Relaxed structures: Pm-3m LaZn(110) on C2/m Lu2Si2O7(110)

5 cells of LaZn(110) on 4 of Lu2Si2O7(110), with [1-1-2] along [001]; the film is strained by +3.0% and +0.9% in the plane and −1.6% along its normal. The learned potential PET-MAD placed the film on the substrate, for up to three pairs of terminations. DFT then relaxed up to 6 Å on each side of the interface, with the rest of the substrate held and the rest of the film rigid, and the same atoms of each slab alone.

The strained slab of Pm-3m LaZn(110) alone (25 La and 25 Zn atoms), relaxed in r2SCAN+rVV10:
50
Lattice="-9.3987 0 0 -3.2907 -10.9192 0 0 0 24" pbc="T T F"
La -7.643 -9.898 6.887
Zn -4.508 -8.812 6.924
La -10.75 -7.714 6.9
Zn -7.602 -6.632 6.933
La -4.455 -5.534 6.89
Zn -10.694 -4.443 6.919
La -7.543 -3.349 6.891
Zn -4.406 -2.256 6.92
La -1.256 -1.165 6.894
Zn -7.5 -0.061 6.933
Zn -9.191 -8.805 9.348
Zn -2.898 -6.613 9.347
Zn -6.004 -4.443 9.349
Zn -9.101 -2.255 9.346
Zn -2.811 -0.056 9.336
La -12.35 -9.892 9.423
La -6.047 -7.71 9.418
La -9.15 -5.528 9.423
La -2.854 -3.34 9.421
La -5.955 -1.162 9.425
La -7.649 -9.897 11.998
Zn -4.5 -8.805 11.998
La -10.75 -7.713 11.998
Zn -7.601 -6.621 11.998
La -4.453 -5.529 11.998
Zn -10.703 -4.437 11.998
La -7.554 -3.345 11.998
Zn -4.405 -2.253 11.998
La -1.257 -1.161 11.998
Zn -7.507 -0.069 11.998
La -12.339 -9.895 14.527
La -6.041 -7.711 14.527
La -9.143 -5.527 14.527
La -2.845 -3.343 14.527
La -5.947 -1.159 14.527
Zn -9.192 -8.799 14.645
Zn -2.894 -6.615 14.645
Zn -5.996 -4.431 14.645
Zn -9.097 -2.247 14.645
Zn -2.8 -0.063 14.645
La -7.648 -9.892 17.113
Zn -4.495 -8.804 17.054
La -10.749 -7.709 17.113
Zn -7.596 -6.62 17.054
La -4.452 -5.525 17.113
Zn -10.697 -4.436 17.054
La -7.553 -3.341 17.113
Zn -4.4 -2.252 17.054
La -1.256 -1.157 17.113
Zn -7.502 -0.069 17.054
